Relaxed surfaces of PdPt3Bi4 (P-3m1)

Miller indices refer to the conventional cell with roughly a = 4.3 Å, c = 11.0 Å. A slab's termination, or an adsorbate's site, needn't be the most stable one. Unless it was free, the lattice is the bulk crystal's, which may come from another functional.

A (11-20) slab (16 Bi, 4 Pd and 12 Pt atoms), relaxed in RPBE:
32
Lattice="7.6879 0 0 0 11.3139 0 0 0 21.118" pbc="T T F"
Bi 2.414 1.465 7.227
Bi 5.277 4.238 7.176
Bi 2.411 7.076 7.176
Bi 5.274 9.849 7.227
Pd 0 0 7.548
Pt 0.021 2.855 7.591
Pt 0 5.657 7.573
Pt 7.667 8.459 7.591
Pt 3.844 5.657 9.243
Pd 3.844 0 9.284
Pt 3.856 2.832 9.282
Pt 3.832 8.482 9.282
Bi 6.369 1.431 9.559
Bi 1.34 4.252 9.586
Bi 6.348 7.062 9.586
Bi 1.319 9.882 9.559
Bi 5.184 4.252 11.531
Bi 2.504 7.062 11.531
Bi 2.525 1.431 11.559
Bi 5.163 9.882 11.559
Pd 0 0 11.834
Pt 0.012 2.832 11.836
Pt 7.676 8.482 11.836
Pt 0 5.657 11.875
Pt 3.865 2.855 13.527
Pt 3.844 5.657 13.545
Pt 3.823 8.459 13.527
Pd 3.844 0 13.57
Bi 6.258 1.465 13.891
Bi 1.433 4.238 13.942
Bi 6.255 7.076 13.942
Bi 1.43 9.849 13.891

A (11-20) slab with H added as an adsorbate (16 Bi, 1 H, 4 Pd and 12 Pt atoms), relaxed in RPBE with the first 16 atoms held:
33
Lattice="7.6879 0 0 0 11.3139 0 0 0 21.118" pbc="T T F"
Bi 5.277 4.238 5.926
Bi 2.411 7.076 5.926
Bi 2.414 1.465 5.977
Bi 5.274 9.849 5.977
Pd 0 0 6.298
Pt 0.021 2.855 6.341
Pt 0 5.657 6.323
Pt 7.667 8.459 6.341
Pd 3.844 0 8.034
Pt 3.856 2.832 8.032
Pt 3.844 5.657 7.993
Pt 3.832 8.482 8.032
Bi 6.369 1.431 8.309
Bi 1.34 4.252 8.336
Bi 6.348 7.062 8.336
Bi 1.319 9.882 8.309
Bi 2.49 1.433 10.297
Bi 5.158 4.274 10.329
Bi 2.517 7.069 10.263
Bi 5.142 9.851 10.364
Pt 7.653 2.824 10.589
Pt 0.02 5.649 10.634
Pt 0.012 8.475 10.592
Pd 7.649 11.311 10.58
Pt 3.786 2.861 12.283
Pd 3.757 11.302 12.321
Pt 3.731 5.63 12.427
Pt 3.719 8.471 12.398
Bi 6.176 1.447 12.628
Bi 6.247 7.082 12.66
Bi 1.313 9.887 12.705
Bi 1.317 4.184 12.754
H 3.165 7.049 13.296

A (11-20) slab with H added as an adsorbate (16 Bi, 1 H, 4 Pd and 12 Pt atoms), relaxed in RPBE with the first 16 atoms held:
33
Lattice="7.6879 0 0 0 11.3139 0 0 0 21.118" pbc="T T F"
Bi 5.277 4.238 5.926
Bi 2.411 7.076 5.926
Bi 2.414 1.465 5.977
Bi 5.274 9.849 5.977
Pd 0 0 6.298
Pt 0.021 2.855 6.341
Pt 0 5.657 6.323
Pt 7.667 8.459 6.341
Pd 3.844 0 8.034
Pt 3.856 2.832 8.032
Pt 3.844 5.657 7.993
Pt 3.832 8.482 8.032
Bi 6.369 1.431 8.309
Bi 1.34 4.252 8.336
Bi 6.348 7.062 8.336
Bi 1.319 9.882 8.309
Bi 5.213 4.251 10.274
Bi 2.524 7.106 10.339
Bi 5.153 9.873 10.282
Bi 2.551 1.413 10.36
Pt 0.045 2.833 10.604
Pt 0.046 5.643 10.648
Pt 7.641 8.465 10.588
Pd 7.673 11.309 10.571
Pt 3.954 2.848 12.291
Pt 3.914 5.675 12.293
Pt 3.945 8.453 12.435
Pd 3.922 11.311 12.422
Bi 1.418 9.83 12.612
Bi 6.353 1.466 12.693
Bi 1.519 4.227 12.691
Bi 6.37 7.035 12.769
H 4.485 9.797 13.313

A (11-20) slab with H added as an adsorbate (16 Bi, 1 H, 4 Pd and 12 Pt atoms), relaxed in RPBE with the first 16 atoms held:
33
Lattice="7.6879 0 0 0 11.3139 0 0 0 21.118" pbc="T T F"
Bi 5.277 4.238 5.926
Bi 2.411 7.076 5.926
Bi 2.414 1.465 5.977
Bi 5.274 9.849 5.977
Pd 0 0 6.298
Pt 0.021 2.855 6.341
Pt 0 5.657 6.323
Pt 7.667 8.459 6.341
Pd 3.844 0 8.034
Pt 3.856 2.832 8.032
Pt 3.844 5.657 7.993
Pt 3.832 8.482 8.032
Bi 6.369 1.431 8.309
Bi 1.34 4.252 8.336
Bi 6.348 7.062 8.336
Bi 1.319 9.882 8.309
Bi 2.524 1.446 10.331
Bi 5.125 4.268 10.324
Bi 2.563 7.046 10.324
Bi 5.164 9.868 10.331
Pd 0 0 10.598
Pt 7.664 2.837 10.576
Pt 0 5.657 10.609
Pt 0.024 8.477 10.576
Pd 3.844 0 12.332
Pt 3.816 2.848 12.339
Pt 3.872 8.466 12.339
Pt 3.844 5.657 12.508
Bi 6.247 1.467 12.646
Bi 1.441 9.847 12.646
Bi 1.372 4.233 12.709
Bi 6.316 7.081 12.709
H 3.844 5.657 14.102

A (11-20) slab with S added as an adsorbate (16 Bi, 4 Pd, 12 Pt and 1 S atoms), relaxed in RPBE with the first 16 atoms held:
33
Lattice="7.6879 0 0 0 11.3139 0 0 0 21.118" pbc="T T F"
Bi 5.277 4.238 5.926
Bi 2.411 7.076 5.926
Bi 2.414 1.465 5.977
Bi 5.274 9.849 5.977
Pd 0 0 6.298
Pt 0.021 2.855 6.341
Pt 0 5.657 6.323
Pt 7.667 8.459 6.341
Pd 3.844 0 8.034
Pt 3.856 2.832 8.032
Pt 3.844 5.657 7.993
Pt 3.832 8.482 8.032
Bi 6.369 1.431 8.309
Bi 1.34 4.252 8.336
Bi 6.348 7.062 8.336
Bi 1.319 9.882 8.309
Bi 2.479 1.433 10.319
Bi 2.577 7.07 10.292
Bi 5.148 4.287 10.353
Bi 5.144 9.83 10.375
Pt 7.633 2.813 10.598
Pt 0.051 5.631 10.602
Pt 0.049 8.475 10.561
Pd 7.638 11.309 10.588
Pt 3.777 2.834 12.315
Pd 3.739 11.308 12.348
Pt 3.816 8.494 12.438
Pt 3.81 5.606 12.467
Bi 6.167 1.427 12.636
Bi 6.352 7.078 12.667
Bi 1.301 9.829 12.72
Bi 1.316 4.213 12.753
S 2.816 7.065 14.002

A (11-20) slab with S added as an adsorbate (16 Bi, 4 Pd, 12 Pt and 1 S atoms), relaxed in RPBE with the first 16 atoms held:
33
Lattice="7.6879 0 0 0 11.3139 0 0 0 21.118" pbc="T T F"
Bi 5.277 4.238 5.926
Bi 2.411 7.076 5.926
Bi 2.414 1.465 5.977
Bi 5.274 9.849 5.977
Pd 0 0 6.298
Pt 0.021 2.855 6.341
Pt 0 5.657 6.323
Pt 7.667 8.459 6.341
Pd 3.844 0 8.034
Pt 3.856 2.832 8.032
Pt 3.844 5.657 7.993
Pt 3.832 8.482 8.032
Bi 6.369 1.431 8.309
Bi 1.34 4.252 8.336
Bi 6.348 7.062 8.336
Bi 1.319 9.882 8.309
Bi 2.578 1.448 10.287
Bi 2.464 7.061 10.299
Bi 5.147 4.189 10.359
Bi 5.143 9.903 10.366
Pd 0.041 0 10.564
Pt 0.066 2.869 10.555
Pt 7.642 8.491 10.63
Pt 7.609 5.691 10.655
Pt 3.763 5.649 12.326
Pt 3.729 8.458 12.308
Pd 3.86 11.296 12.427
Pt 3.822 2.864 12.464
Bi 6.379 1.507 12.637
Bi 6.156 7.084 12.703
Bi 1.361 9.929 12.726
Bi 1.306 4.236 12.76
S 2.741 1.424 13.943
